Relaxed structures: CoAl(110) on LaAlO3(11−20) (rhombohedral perovskite structure)

The metal film is strained to fit the substrate, and the learned potential PET-MAD placed it. DFT then relaxed the substrate's upper half and the film's two nearest planes, with the rest of the film rigid.

The substrate's slab alone (8 Al, 8 La and 24 O atoms), relaxed in r2SCAN+rVV10:
40
Lattice="-0.0136 5.3435 0 -7.5637 0 0 0 0 29.5949" pbc="T T F"
O -3.806 1.671 5.5
O -7.553 3.668 5.5
La -1.898 2.67 6.418
O -1.905 5.341 6.412
La -5.68 2.669 6.457
O -5.687 5.342 6.539
Al -3.764 0.216 6.594
Al -0.032 5.124 6.594
O -0.057 1.429 7.616
O -3.74 3.911 7.615
O -3.719 1.197 8.091
O -0.078 4.144 8.091
O -5.68 2.671 9.063
Al -7.558 2.665 9.187
Al -3.802 2.677 9.187
La -5.687 5.342 9.209
La -1.904 5.342 9.22
O -1.898 2.671 9.293
O -7.461 1.261 10.464
O -3.898 4.082 10.464
O -3.891 1.411 10.614
O -7.468 3.933 10.614
O -1.905 5.343 11.786
Al -3.795 0.005 11.891
La -5.68 2.671 11.869
La -1.899 2.671 11.858
Al -7.565 5.337 11.891
O -5.673 0 12.015
O -0.071 1.473 12.986
O -3.726 3.869 12.986
O -3.733 1.239 13.462
O -0.062 4.102 13.463
Al -0.025 2.452 14.483
O -5.68 2.67 14.538
Al -3.771 2.888 14.483
La -5.687 5.342 14.621
O -1.898 2.671 14.664
La -1.905 5.341 14.659
O -7.547 0.997 15.577
O -3.814 4.343 15.577

The strained film alone (16 Al and 16 Co atoms), relaxed in r2SCAN+rVV10:
32
Lattice="-0.0136 5.3435 0 -7.5637 0 0 0 0 29.5949" pbc="T T F"
Al -3.932 0.733 17.576
Al -0.15 0.733 17.576
Al -3.939 3.405 17.576
Al -0.157 3.405 17.576
Co -5.826 2.069 17.861
Co -2.044 2.069 17.861
Co -5.833 4.741 17.861
Co -2.051 4.741 17.861
Al -5.823 0.733 19.798
Al -2.041 0.733 19.798
Co -3.936 2.068 19.813
Co -0.154 2.068 19.813
Al -5.83 3.404 19.798
Al -2.048 3.404 19.798
Co -3.943 4.74 19.813
Co -0.161 4.74 19.813
Al -3.933 0.732 21.84
Al -0.151 0.732 21.84
Co -5.828 2.068 21.84
Co -2.046 2.068 21.84
Al -3.94 3.404 21.84
Al -0.158 3.404 21.84
Co -5.835 4.739 21.84
Co -2.053 4.739 21.84
Al -5.824 0.732 23.833
Al -2.042 0.732 23.833
Co -3.937 2.068 23.833
Co -0.155 2.068 23.833
Al -5.831 3.404 23.833
Al -2.049 3.404 23.833
Co -3.944 4.739 23.833
Co -0.162 4.739 23.833
